Relaxed structures from a DFT study of the gas-phase oxidative addition Ru(C6H6) + Si2H6 → Ru(C6H6)(SiH3)2

They can include metastable forms and fragments. Learned potentials proposed many of the starting structures.

A free molecule (6 C, 12 H, 1 Ru and 2 Si atoms, triplet), relaxed in ωB97X-D3(BJ):
21
pbc="F F F"
Ru -0.226 0.629 0.055
C -0.432 -1.566 -0.707
H 0.212 -2.084 -1.419
C -0.155 -1.62 0.67
H 0.71 -2.177 1.033
C -0.946 -0.872 1.589
H -0.695 -0.883 2.65
C -2.107 -0.187 1.134
H -2.753 0.33 1.846
C -2.386 -0.134 -0.245
H -3.244 0.436 -0.607
C -1.507 -0.762 -1.175
H -1.699 -0.684 -2.247
Si 1.31 1.346 -1.598
H 0.393 2.001 -2.598
H 2.378 2.356 -1.341
H 1.98 0.228 -2.329
Si 1.914 0.882 1.08
H 2.166 2.271 1.567
H 3.145 0.477 0.334
H 1.942 0.015 2.306
